Relaxed structures from a DFT study of Ruddlesden-Popper Sr3Ti2O7 with 2 Zr for Ti in 2 formula units; lowest arrangement found, stress-free

They can include metastable forms, forms that only their symmetry keeps from distorting, and reference structures, such as a clean host or a free molecule. Many lattices were held, and may come from another functional. Learned potentials proposed many of the starting structures, and made any amorphous part.

A crystal, started in the Ruddlesden–Popper n = 2 structure (Sr3TiZrO7), loosely relaxed in PBEsol with the lattice free:
{"group": "Cc", "cell": {"a": 20.638, "b": 5.647, "c": 5.636, "beta": 90.36}, "sites": [["O", "4a", 0.05, 0.2844, 0.4915], ["O", "4a", 0.1469, 0.0615, 0.8135], ["O", "4a", 0.16, 0.4388, 0.1908], ["O", "4a", 0.2537, 0.2156, 0.5154], ["O", "4a", 0.341, 0.4981, 0.2594], ["O", "4a", 0.3523, 0.0073, 0.253], ["O", "4a", 0.4402, 0.2813, 0.5184], ["Sr", "4a", 0.0575, 0.2611, 0.0136], ["Sr", "4a", 0.255, 0.2464, 0.9859], ["Sr", "4a", 0.4308, 0.2594, 0.99], ["Ti", "4a", 0.3478, 0.2492, 0.4825], ["Zr", "4a", 0.1517, 0.2496, 0.5018]]}

A crystal, started in the Ruddlesden–Popper n = 2 structure (Sr3TiZrO7), loosely relaxed in PBEsol with the lattice free:
{"group": "Pc", "cell": {"a": 10.744, "b": 5.613, "c": 5.62, "beta": 104.97}, "sites": [["O", "2a", 0.0105, 0.2621, 0.4915], ["O", "2a", 0.1934, 0.0009, 0.3348], ["O", "2a", 0.1996, 0.4931, 0.8465], ["O", "2a", 0.384, 0.2441, 0.6756], ["O", "2a", 0.6035, 0.2381, 0.3008], ["O", "2a", 0.806, 0.4343, 0.0832], ["O", "2a", 0.8154, 0.0653, 0.7186], ["Sr", "2a", 0.0138, 0.2509, 0.0138], ["Sr", "2a", 0.365, 0.247, 0.1886], ["Sr", "2a", 0.6182, 0.244, 0.8021], ["Ti", "2a", 0.199, 0.2508, 0.6116], ["Zr", "2a", 0.8068, 0.2507, 0.3999]]}

A crystal, started in the Ruddlesden–Popper n = 2 structure (Sr3TiZrO7), relaxed in PBEsol with the lattice free:
{"group": "P2_1", "cell": {"a": 5.696, "b": 5.636, "c": 10.596, "beta": 105.54}, "sites": [["O", "2a", 0.0104, 0.5032, 0.6118], ["O", "2a", 0.0727, 0.7539, 0.1761], ["O", "2a", 0.0904, 0.2387, 0.1753], ["O", "2a", 0.2997, 0.5087, 0.9936], ["O", "2a", 0.3732, 0.7595, 0.7852], ["O", "2a", 0.3921, 0.271, 0.7853], ["O", "2a", 0.3987, 0.5018, 0.3969], ["Sr", "2a", 0.0522, 0.0118, 0.627], ["Sr", "2a", 0.2474, 0.9988, 0.9983], ["Sr", "2a", 0.4236, 0.0103, 0.3704], ["Ti", "2a", 0.1507, 0.5061, 0.7992], ["Zr", "2a", 0.3495, 0.5056, 0.1949]]}

A crystal, started in the Ruddlesden–Popper n = 2 structure (Sr3TiZrO7), relaxed in r2SCAN+rVV10 with the lattice free:
{"group": "P2_1/m", "cell": {"a": 5.699, "b": 5.647, "c": 10.638, "beta": 105.48}, "sites": [["O", "2e", 0.0156, 0.25, 0.612], ["O", "2e", 0.2947, 0.25, 0.9936], ["O", "2e", 0.4038, 0.25, 0.3967], ["O", "4f", 0.0819, 0.5077, 0.1773], ["O", "4f", 0.3843, 0.0061, 0.7877], ["Sr", "2e", 0.0538, 0.75, 0.6269], ["Sr", "2e", 0.2483, 0.75, 0.9986], ["Sr", "2e", 0.425, 0.75, 0.3703], ["Ti", "2e", 0.1509, 0.25, 0.7997], ["Zr", "2e", 0.349, 0.25, 0.1947]]}

A crystal, started in the Ruddlesden–Popper n = 2 structure (Sr3TiZrO7), relaxed in LDA with the lattice free:
{"group": "P2_1", "cell": {"a": 5.649, "b": 5.581, "c": 10.498, "beta": 105.54}, "sites": [["O", "2a", 0.0085, 0.5024, 0.6114], ["O", "2a", 0.0696, 0.7516, 0.1751], ["O", "2a", 0.0921, 0.2357, 0.174], ["O", "2a", 0.3022, 0.5095, 0.9932], ["O", "2a", 0.3698, 0.7623, 0.7845], ["O", "2a", 0.394, 0.2737, 0.7846], ["O", "2a", 0.3971, 0.5002, 0.3973], ["Sr", "2a", 0.0524, 0.0138, 0.6265], ["Sr", "2a", 0.2471, 0.9965, 0.9981], ["Sr", "2a", 0.4237, 0.012, 0.3705], ["Ti", "2a", 0.1507, 0.5063, 0.7994], ["Zr", "2a", 0.3495, 0.5056, 0.1948]]}
